Relaxed structures from a DFT study of these cases:
- interstitial Ru in Ni2Al3 (P-3m1)
- Ru on Al's site in Ni2Al3 (P-3m1)
- Ru on Ni's site in Ni2Al3 (P-3m1)

They can include metastable forms and reference structures, such as a clean host or a free molecule. Learned potentials proposed many of the starting structures, and made any amorphous part.

A periodic cell (Al108Ni72Ru), relaxed in r2SCAN:
181
Lattice="0 0 14.5981 0 13.878 4.866 -12.0187 6.939 -4.866" pbc="T T T"
Al -7.991 4.613 -3.159
Al -9.936 5.737 -1.682
Ni -2.019 1.166 -0.738
Ni -8.008 4.624 -0.709
Ni -4.007 4.626 -0.711
Ni -10.04 8.081 -0.726
Ni -6.004 8.098 -0.709
Ni -8.008 11.568 -0.709
Ni -10.016 15.034 -0.711
Al -6.009 3.47 0
Al -8.006 6.941 0.005
Al -4.005 6.941 0
Al -10.01 10.413 0.005
Al -6.01 10.408 0.003
Al -8.011 13.878 0
Ni -4.01 2.315 0.709
Ni -9.999 5.773 0.738
Ni -6.009 5.781 0.711
Ni -8.025 9.245 0.704
Ni -10.016 12.722 0.711
Al -2.083 1.202 1.682
Al -8.001 4.62 1.719
Al -4.006 4.632 1.711
Al 0 4.651 1.707
Al -10.009 8.099 1.717
Al -6.01 8.092 1.71
Al -2.004 8.096 1.709
Al -8.015 11.566 1.71
Al -4.005 11.566 1.713
Al -10.01 15.031 1.711
Al -6.01 15.033 1.709
Ru 0 0 2.433
Al -4.028 2.326 3.159
Al 0 2.405 3.184
Al -10.013 5.781 3.164
Al -6.009 5.784 3.157
Al -2.009 5.786 3.155
Al -8.014 9.251 3.153
Al -4.003 9.251 3.156
Al -10.014 12.721 3.157
Al -6.009 12.725 3.156
Al -8.012 16.185 3.155
Ni -1.979 1.142 4.14
Ni 0 11.546 4.128
Ni -8.011 4.625 4.158
Ni -4.011 4.629 4.157
Ni 0 4.631 4.157
Ni -10.015 8.096 4.154
Ni -6.01 8.097 4.151
Ni -2.002 8.095 4.155
Ni -8.011 11.564 4.151
Ni -3.994 11.572 4.162
Ni -10.015 15.029 4.157
Ni -6.01 15.036 4.155
Al -6.009 3.469 4.869
Al -2.008 3.474 4.871
Al -8.011 6.939 4.866
Al -4.008 6.939 4.866
Al 0 6.939 4.866
Al -10.015 10.41 4.866
Al -6.009 10.409 4.863
Al -2.008 10.404 4.861
Al -8.013 13.876 4.866
Al -4.013 13.876 4.861
Al -10.014 17.341 4.871
Al 0 0 4.992
Ni -3.994 2.306 5.57
Ni 0 2.332 5.604
Ni -10.015 5.782 5.578
Ni -6.01 5.781 5.581
Ni -2.002 5.783 5.577
Ni -4.011 9.249 5.576
Ni 0 9.247 5.575
Ni -8.011 9.253 5.574
Ni -10.017 12.722 5.581
Ni -6.015 12.719 5.576
Ni -1.979 12.736 5.592
Ni -8.011 16.191 5.577
Al 0 11.473 6.548
Al -2.01 1.16 6.583
Al -8.014 4.627 6.579
Al -4.003 4.627 6.577
Al 0 4.639 6.585
Al -10.013 8.097 6.568
Al -6.009 8.094 6.575
Al -2.009 8.092 6.577
Al -8.014 11.566 6.575
Al -4.028 11.552 6.573
Al -10.013 15.036 6.577
Al -6.015 15.031 6.577
Al -4.005 2.312 8.019
Al 0 2.316 8.03
Al -10.009 5.779 8.016
Al -6.01 5.786 8.022
Al -2.004 5.782 8.023
Al -4.006 9.246 8.021
Al 0 9.227 8.025
Al -8.001 9.258 8.014
Al -10.013 12.72 8.022
Al -6.015 12.725 8.021
Al -2.083 12.676 8.05
Al -8.014 16.19 8.023
Ni -2.003 1.157 9.02
Ni -8.025 4.633 9.028
Ni -4.007 4.625 9.017
Ni 0 4.628 9.024
Ni -9.999 8.105 8.994
Ni -6.009 8.097 9.021
Ni -2.004 8.09 9.023
Ni -8.011 11.565 9.021
Ni -4.01 11.563 9.023
Ni 0 11.593 9.006
Ni -10.017 15.034 9.017
Ni -6.015 15.037 9.023
Al 0 0 9.732
Al -6.01 3.47 9.729
Al -2.004 3.471 9.732
Al -8.006 6.937 9.727
Al -4.005 6.937 9.732
Al 0 6.94 9.735
Al -10.014 10.415 9.727
Al -6.009 10.409 9.732
Al -2.005 10.402 9.737
Al -8.013 13.88 9.732
Al -4.013 13.88 9.737
Al -10.015 17.346 9.732
Ni -4.008 2.314 10.44
Ni 0 2.313 10.444
Ni -6.004 5.78 10.442
Ni -2.001 5.783 10.448
Ni -8.008 9.254 10.441
Ni -4.007 9.252 10.443
Ni 0 9.266 10.436
Ni -10.015 12.727 10.442
Ni -6.01 12.72 10.443
Ni -8.011 16.192 10.448
Ni -10.04 5.797 10.458
Ni -2.019 12.712 10.47
Al -2.006 1.158 11.434
Al -4.005 4.627 11.441
Al 0 4.625 11.446
Al -9.936 8.141 11.415
Al -6.004 8.092 11.443
Al -2.006 8.097 11.443
Al -8.012 11.571 11.443
Al 0 11.557 11.449
Al -10.014 15.035 11.441
Al -6.009 15.031 11.443
Al -4.017 11.559 11.451
Al -4.017 2.319 12.88
Al 0 2.321 12.882
Al -6.004 5.786 12.887
Al -2.006 5.781 12.888
Al -7.991 9.265 12.891
Al -4.005 9.251 12.89
Al 0 9.253 12.885
Al -10.01 12.725 12.887
Al -6.01 12.723 12.89
Al -2.006 12.72 12.896
Al -8.015 16.19 12.888
Ni 0 4.612 13.894
Ni -2.001 8.095 13.883
Ni -4.008 11.564 13.89
Ni 0 11.565 13.886
Ni -6.009 15.036 13.883
Al 0 0 14.472
Al -2.005 3.476 14.593
Al 0 6.938 14.595
Al -2.004 10.407 14.598
Al -4.008 13.878 14.598
Al -10.01 17.343 14.593
Ni 0 2.285 15.324
Ni -2.004 5.788 15.308
Ni -4.007 9.253 15.314
Ni 0 9.25 15.306
Ni -6.009 12.72 15.314
Ni -2.003 12.721 15.31
Ni -8.008 16.188 15.308
Al 0 11.562 16.3
Al 0 9.239 17.746
Al -2.01 12.718 17.748

A periodic cell (Al107Ni72Ru, net moment 2.3 μB), relaxed in r2SCAN:
180
Lattice="0 0 14.5981 0 13.878 4.866 -12.0187 6.939 -4.866" pbc="T T T"
Al -8.002 4.62 -3.154
Al -10.053 8.074 -3.165
Al -9.996 5.771 -1.701
Ni -2.037 1.176 -0.725
Ni -8.005 4.622 -0.705
Ni -4.012 4.634 -0.712
Ni -10.02 8.093 -0.72
Ni -6.012 8.097 -0.713
Ni -8.013 11.562 -0.713
Ni -10.012 15.026 -0.712
Ru 0 0 0
Al -6.007 3.468 0.004
Al -2.011 3.484 0
Al -8.013 6.939 0.001
Al -4.009 6.943 0
Al -10.016 10.408 0.001
Al -6.009 10.409 0
Al -8.01 13.874 0
Al -10.007 17.333 0
Ni -4.005 2.313 0.711
Ni -10.015 5.782 0.716
Ni -6.011 5.783 0.713
Ni -8.015 9.251 0.706
Ni -10.016 12.72 0.713
Al -1.966 1.135 1.701
Al -8.013 4.626 1.715
Al -4.009 4.624 1.711
Al 0 4.639 1.712
Al -10.018 8.094 1.708
Al -6.009 8.095 1.71
Al -2.005 8.098 1.711
Al -8.013 11.565 1.71
Al -3.994 11.572 1.72
Al -10.019 15.033 1.711
Al -6.008 15.032 1.711
Al -3.994 2.306 3.146
Al 0 2.336 3.165
Al -10.018 5.784 3.159
Al -6.009 5.783 3.156
Al -2.005 5.78 3.155
Al -8.013 9.252 3.151
Al -4.009 9.254 3.155
Al -10.015 12.721 3.156
Al -6.009 12.718 3.155
Al -8.015 16.19 3.155
Ni -1.998 1.154 4.146
Ni 0 11.526 4.142
Ni -8.015 4.627 4.16
Ni -4.006 4.623 4.153
Ni 0 4.634 4.161
Ni -10.015 8.096 4.15
Ni -6.011 8.095 4.153
Ni -2.007 8.087 4.154
Ni -8.014 11.564 4.153
Ni -4.005 11.565 4.155
Ni -10.018 15.036 4.153
Ni -6.019 15.036 4.154
Al 0 0 4.855
Al -6.009 3.47 4.866
Al -2.003 3.469 4.867
Al -8.013 6.939 4.865
Al -4.009 6.935 4.866
Al 0 6.942 4.87
Al -10.016 10.408 4.865
Al -6.007 10.41 4.862
Al -2.011 10.394 4.866
Al -8.017 13.878 4.866
Al -4.023 13.878 4.866
Al -10.016 17.348 4.867
Ni -4.004 2.312 5.572
Ni 0 2.314 5.582
Ni -10.02 5.785 5.586
Ni -6.012 5.781 5.579
Ni -2.003 5.781 5.579
Ni -4.012 9.244 5.578
Ni -8.005 9.256 5.571
Ni 0 9.253 5.577
Ni -10.018 12.72 5.579
Ni -6.019 12.72 5.578
Ni -2.037 12.702 5.591
Ni -8.014 16.192 5.579
Al -2.001 1.155 6.574
Al -8.024 4.633 6.586
Al -4.006 4.626 6.576
Al 0 4.625 6.581
Al -9.996 8.107 6.567
Al -6.01 8.093 6.577
Al -2 8.094 6.577
Al -8.015 11.566 6.577
Al -4.017 11.559 6.578
Al 0 11.608 6.567
Al -10.015 15.035 6.576
Al -6.009 15.038 6.577
Al -4.005 2.313 8.017
Al 0 2.31 8.025
Al -10.053 5.804 8.031
Al -6.009 5.779 8.021
Al -2.003 5.782 8.022
Al -8.002 9.258 8.02
Al -4.003 9.251 8.021
Al 0 9.266 8.012
Al -10.019 12.723 8.021
Al -6.008 12.724 8.021
Al -2.023 12.71 8.031
Al -8.013 16.191 8.022
Ni -2.004 1.157 9.016
Ni -8.013 4.626 9.021
Ni -4.005 4.625 9.019
Ni 0 4.624 9.026
Ni -9.982 8.115 9.008
Ni -6 8.097 9.02
Ni -2.001 8.097 9.019
Ni -8.007 11.573 9.02
Ni -4.013 11.561 9.027
Ni 0 11.571 9.012
Ni -10.016 15.036 9.019
Ni -6.007 15.036 9.019
Al 0 0 9.743
Al -6.012 3.471 9.728
Al -2.003 3.469 9.731
Al -7.996 6.939 9.732
Al -4.001 6.939 9.732
Al 0 6.939 9.732
Al -10.007 10.423 9.732
Al -6.012 10.407 9.736
Al -2.003 10.409 9.733
Al -8.01 13.882 9.732
Al -4.006 13.878 9.733
Al -10.016 17.348 9.731
Ni -4.013 2.317 10.437
Ni -6 5.781 10.444
Ni -2.001 5.781 10.445
Ni -8.013 9.252 10.443
Ni -4.005 9.253 10.445
Ni 0 9.254 10.438
Ni -10.012 12.73 10.444
Ni -6.008 12.722 10.445
Ni -2.004 12.721 10.448
Ni -8.013 16.194 10.445
Ni 0 2.307 10.452
Ni -9.982 5.763 10.457
Al -2.023 1.168 11.433
Al -4.003 4.627 11.443
Al -6.009 8.099 11.444
Al -2.003 8.096 11.442
Al -8.01 11.563 11.444
Al -4.005 11.565 11.447
Al 0 11.568 11.44
Al -10.014 15.037 11.443
Al -6.009 15.034 11.442
Al 0 4.612 11.452
Al -4.017 2.319 12.886
Al 0 2.27 12.897
Al -6.01 5.785 12.887
Al -2 5.784 12.887
Al -8.024 9.245 12.878
Al -4.006 9.252 12.888
Al 0 9.253 12.883
Al -10.014 12.719 12.887
Al -6.009 12.722 12.888
Al -2.001 12.723 12.891
Al -8.01 16.193 12.887
Ni 0 4.625 13.887
Ni -2.003 8.097 13.885
Ni -4.004 11.566 13.892
Ni 0 11.564 13.882
Ni -6.008 15.034 13.885
Al 0 6.936 14.594
Al -2.003 10.409 14.597
Al -4.006 13.878 14.597
Ni 0 2.352 15.323
Ni -2.007 5.791 15.31
Ni 0 9.244 15.303
Ni -4.006 9.255 15.311
Ni -6.007 12.72 15.311
Ni -1.998 12.724 15.318
Ni -8.007 16.183 15.31
Al 0 11.542 16.299
Al 0 9.239 17.752
Al -1.966 12.743 17.763

A periodic cell (Al107Ni72Ru), relaxed in r2SCAN:
180
Lattice="0 0 14.5981 0 13.878 4.866 -12.0187 6.939 -4.866" pbc="T T T"
Al -8.01 4.624 -3.156
Al -10.079 8.132 -3.137
Ni -8.007 4.623 -0.713
Ni -4.011 4.629 -0.712
Ni -10.022 8.099 -0.704
Ni -6.004 8.092 -0.713
Ni -8.009 11.567 -0.712
Ni -10.016 15.041 -0.713
Al -10.036 10.397 -0.084
Al -6.006 3.466 0.005
Al -8.018 6.942 -0.004
Al -4.002 6.938 0.005
Al -6.013 10.406 0.005
Al -8.016 13.876 0.005
Al -10.015 17.352 0.005
Ni -3.997 2.311 0.715
Ni -10.022 5.789 0.708
Ni -6.012 5.784 0.71
Ni -8.021 9.254 0.708
Ni -10.018 12.713 0.708
Al -1.939 1.193 1.729
Al -8.016 4.63 1.71
Al -3.999 4.622 1.714
Al 0 4.552 1.729
Al -10.024 8.1 1.72
Al -6.015 8.096 1.71
Al -2.003 8.099 1.71
Al -8.023 11.559 1.706
Al -4.008 11.564 1.711
Al -10.018 15.029 1.71
Al -6.011 15.033 1.711
Ru 0 2.313 3.118
Al -10.014 5.784 3.153
Al -6.008 5.782 3.154
Al -2.005 5.797 3.151
Al -8.013 9.25 3.153
Al -4.007 9.251 3.154
Al -10.018 12.723 3.153
Al -6.01 12.721 3.153
Al -8.014 16.191 3.154
Al -10.004 19.652 3.151
Ni -2.009 15.031 4.147
Ni -1.996 1.16 4.162
Ni -8.011 4.624 4.154
Ni -4.01 4.628 4.154
Ni 0 4.618 4.162
Ni -10.01 8.092 4.163
Ni -6.007 8.095 4.154
Ni -2.002 8.102 4.153
Ni -8.014 11.564 4.152
Ni -4.006 11.567 4.155
Ni 0 11.559 4.154
Ni -10.015 15.037 4.154
Ni -6.007 15.034 4.155
Al 0 0.023 4.782
Al -1.983 3.458 4.782
Al -6.006 3.467 4.871
Al -8.009 6.937 4.865
Al -4.003 6.937 4.871
Al 0 6.933 4.862
Al -10.016 10.408 4.867
Al -6.008 10.408 4.864
Al -2.004 10.413 4.871
Al -8.013 13.879 4.864
Al -4.002 13.88 4.883
Al -10.015 17.351 4.871
Ni -3.997 2.315 5.574
Ni 0 2.313 5.641
Ni -6.007 5.781 5.578
Ni -2.001 5.774 5.574
Ni 0 9.249 5.576
Ni -8.01 9.252 5.577
Ni -4.005 9.251 5.577
Ni -10.014 12.724 5.577
Ni -6.012 12.72 5.575
Ni -2 12.73 5.581
Ni -8.013 16.193 5.577
Al -1.994 1.161 6.586
Al -8.01 4.625 6.577
Al -3.995 4.62 6.572
Al 0 4.616 6.586
Al -10.01 8.092 6.577
Al -6.007 8.094 6.577
Al -2.001 8.09 6.576
Al -8.014 11.564 6.577
Al -4.009 11.563 6.576
Al 0 11.573 6.58
Al -10.016 15.037 6.577
Al -6.012 15.033 6.576
Al 0 2.313 8.038
Al -10.01 5.781 8.021
Al -6.008 5.782 8.019
Al -2.001 5.784 8.019
Al -8.008 9.248 8.021
Al -4.005 9.252 8.02
Al 0 9.254 8.02
Al -10.017 12.727 8.021
Al -6.008 12.722 8.019
Al -2.015 12.713 8.017
Al -8.012 16.192 8.02
Al -4.02 16.185 8.017
Ni -8.013 4.628 9.021
Ni -4.004 4.625 9.018
Ni 0 4.632 9.029
Ni -10.01 8.092 9.013
Ni -6.011 8.095 9.021
Ni -2.004 8.098 9.02
Ni -8.008 11.568 9.02
Ni -4.012 11.562 9.019
Ni 0 11.561 9.02
Ni -10.017 15.033 9.021
Ni -6.014 15.031 9.019
Al 0 0 9.733
Al -6.01 3.469 9.73
Al -2.003 3.469 9.733
Al -8.016 6.941 9.749
Al -4.006 6.94 9.73
Al 0 6.943 9.731
Al -10.009 10.412 9.706
Al -6.013 10.405 9.737
Al -2.004 10.412 9.737
Al -8.017 13.877 9.737
Al -4.001 13.881 9.728
Al -10.014 17.347 9.73
Ni -4.009 2.313 10.443
Ni 0 2.313 10.444
Ni -10.018 5.791 10.447
Ni -6.007 5.781 10.441
Ni -2.005 5.785 10.443
Ni -8.021 9.25 10.447
Ni -4.006 9.254 10.443
Ni 0 9.255 10.444
Ni -10.022 12.715 10.447
Ni -6.007 12.723 10.442
Ni -1.997 12.728 10.44
Ni -8.011 16.191 10.443
Ni -10.015 19.658 10.443
Al -4.005 4.625 11.443
Al 0 4.633 11.443
Al -6.006 8.094 11.442
Al -2.003 8.098 11.443
Al -8.02 11.561 11.446
Al -4.003 11.569 11.442
Al 0 11.578 11.438
Al -10.015 15.038 11.442
Al -6.004 15.035 11.442
Al 0 2.313 12.866
Al -6.011 5.783 12.885
Al -2.002 5.788 12.888
Al -7.999 9.246 12.883
Al -4.007 9.253 12.886
Al 0 9.253 12.885
Al -10.014 12.736 12.883
Al -6.011 12.721 12.886
Al -2.005 12.723 12.886
Al -8.012 16.19 12.886
Al -4.006 16.189 12.886
Ni 0 4.632 13.879
Ni -2.001 8.094 13.887
Ni -4.008 11.563 13.886
Ni 0 11.567 13.884
Ni -6.011 15.034 13.886
Ni -2.008 15.031 13.895
Al -2.009 3.473 14.572
Al 0 6.935 14.616
Al -2.004 10.408 14.596
Al -4.01 13.876 14.597
Ni 0 2.313 15.258
Ni -1.997 5.776 15.313
Ni -4.008 9.252 15.309
Ni 0 9.255 15.307
Ni -6.012 12.72 15.31
Ni -2.004 12.719 15.309
Ni -8.014 16.19 15.309
Al 0 11.567 16.309
Al -2.009 15.031 16.309
Al 0 9.25 17.751
Al -2.008 12.72 17.754
Al -4.01 16.187 17.754
Al 0 13.871 19.438

A periodic cell (Al108Ni71Ru), relaxed in r2SCAN:
180
Lattice="0 0 14.5981 0 13.878 4.866 -12.0187 6.939 -4.866" pbc="T T T"
Al -8.009 4.624 -3.155
Al -10.008 8.091 -3.142
Al -10.012 5.782 -1.708
Ni -4.012 4.629 -0.712
Ni -10.001 8.087 -0.686
Ni -6.01 8.097 -0.71
Ni -8.015 11.564 -0.711
Ni -10.014 15.033 -0.71
Al -2.031 3.486 0.006
Al -8.007 6.936 0.008
Al -10.015 10.409 0.008
Al -6.01 10.409 0
Al -8.013 13.877 0
Ni -6.008 5.782 0.712
Ni -8.009 9.252 0.716
Ni -10.014 12.724 0.716
Al -8.011 4.625 1.712
Al -4.009 4.627 1.713
Al 0 4.635 1.724
Al -10.012 8.094 1.721
Al -6.008 8.095 1.712
Al -2.003 8.099 1.712
Al -8.011 11.566 1.712
Al -4.008 11.564 1.71
Al -10.015 15.036 1.712
Al -6.011 15.034 1.71
Al 0 2.313 3.178
Al -6.007 5.781 3.154
Al -2.002 5.786 3.158
Al -8.01 9.254 3.155
Al -4.007 9.251 3.154
Al -10.013 12.723 3.155
Al -6.01 12.721 3.154
Al -8.013 16.19 3.154
Ni -2.029 15.02 4.127
Ni -8.011 4.625 4.154
Ni -4.004 4.625 4.155
Ni 0 4.643 4.18
Ni -10.015 8.095 4.154
Ni -6.008 8.094 4.154
Ni -2.005 8.094 4.156
Ni -8.012 11.565 4.155
Ni -4.011 11.56 4.153
Ni 0 11.559 4.154
Ni -10.016 15.037 4.154
Ni -6.016 15.033 4.153
Ni -8.014 18.503 4.156
Al 0 -0.001 4.874
Al -6.008 3.47 4.866
Al -2.004 3.47 4.874
Al -8.012 6.938 4.861
Al -4.006 6.938 4.866
Al 0 6.945 4.874
Al -10.015 10.409 4.865
Al -6.01 10.408 4.865
Al -2.004 10.405 4.861
Al 0 13.846 4.872
Al -8.013 13.878 4.865
Al -4.01 13.876 4.861
Al -10.017 17.348 4.866
Al -6.013 17.348 4.861
Ni 0 2.313 5.58
Ni -6.01 5.783 5.576
Ni -2.005 5.785 5.582
Ni -8.009 9.253 5.574
Ni -4.007 9.252 5.577
Ni 0 9.254 5.578
Ni -10.013 12.724 5.574
Ni -6.01 12.721 5.577
Ni -2.016 12.708 5.577
Ni -8.013 16.191 5.577
Ni -4.024 16.187 5.577
Ni -10.014 19.657 5.582
Al -8.011 4.625 6.576
Al -4.008 4.627 6.578
Al 0 4.63 6.587
Al -10.003 8.088 6.569
Al -6.008 8.095 6.576
Al -2.004 8.097 6.578
Al -8.012 11.566 6.578
Al -4.01 11.563 6.578
Al 0 11.562 6.579
Al -10.015 15.036 6.576
Al -6.012 15.032 6.578
Al -2.011 15.03 6.59
Al -4.008 2.315 8.021
Al 0 2.313 8.021
Al -10.01 5.779 8.017
Al -6.009 5.782 8.02
Al -2.006 5.784 8.021
Al -8.007 9.248 8.017
Al -4.005 9.251 8.02
Al 0 9.254 8.02
Al -10.016 12.728 8.017
Al -6.008 12.722 8.021
Al -2.007 12.721 8.024
Al -8.012 16.192 8.02
Al -4.009 16.188 8.024
Al -10.016 19.658 8.021
Ni -2.004 1.156 9.02
Ni -4.007 4.626 9.021
Ni 0 4.627 9.02
Ni -9.99 8.081 8.993
Ni -6.003 8.094 9.019
Ni -2.003 8.098 9.02
Ni -8.007 11.568 9.02
Ni -4.004 11.564 9.022
Ni 0 11.568 9.021
Ni -10.014 15.041 9.019
Ni -6.009 15.036 9.022
Ni -2.018 15.026 9.046
Al 0 0 9.731
Al -6.009 3.469 9.731
Al -2.003 3.47 9.731
Al -8.009 6.937 9.727
Al -4.005 6.939 9.731
Al 0 6.94 9.727
Al -9.988 10.425 9.738
Al -6.006 10.409 9.728
Al -2.002 10.409 9.732
Al -8.01 13.881 9.728
Al -4.011 13.875 9.74
Al -10.015 17.348 9.731
Ni -4.01 2.314 10.44
Ni 0 2.313 10.439
Ni -6.009 5.782 10.443
Ni -2.006 5.785 10.44
Ni -7.994 9.248 10.443
Ni -4.006 9.252 10.443
Ni 0 9.251 10.442
Ni -10.01 12.739 10.443
Ni -6.011 12.721 10.444
Ni -2.004 12.718 10.448
Ni -8.013 16.192 10.443
Ni -4.01 16.191 10.448
Ni -10.015 19.657 10.44
Al -4.007 4.627 11.444
Al 0 4.641 11.435
Al -6.006 8.093 11.444
Al -2.003 8.097 11.442
Al -8.01 11.566 11.445
Al -4.007 11.564 11.444
Al 0 11.563 11.444
Al -10.016 15.038 11.444
Al -6.011 15.034 11.444
Al -2.007 15.033 11.453
Al 0 2.313 12.849
Al -6.01 5.783 12.887
Al -2.003 5.789 12.884
Al -8.01 9.249 12.89
Al -4.006 9.253 12.886
Al 0 9.253 12.886
Al -10.017 12.725 12.89
Al -6.011 12.72 12.886
Al -2.003 12.719 12.887
Al -8.012 16.19 12.886
Ni 0 4.656 13.859
Ni -2.005 8.102 13.885
Ni -4.008 11.564 13.886
Ni 0 11.565 13.887
Ni -6.011 15.033 13.886
Ni -8.008 18.499 13.885
Al -4.009 6.942 14.594
Al 0 6.943 14.593
Al -2.003 10.409 14.597
Al -4.007 13.877 14.593
Al -10.014 17.344 14.594
Ru 0 2.313 15.319
Ni -2.008 5.8 15.309
Ni -4.006 9.252 15.309
Ni 0 9.253 15.309
Ni -6.008 12.722 15.308
Ni -2.004 12.718 15.306
Ni -8.012 16.191 15.309
Ni -10.003 19.647 15.309
Al 0 11.564 16.31
Al -2.016 15.027 16.301
Al -2.009 12.718 17.75
Al -4.012 16.187 17.75
Al 0 9.251 17.753
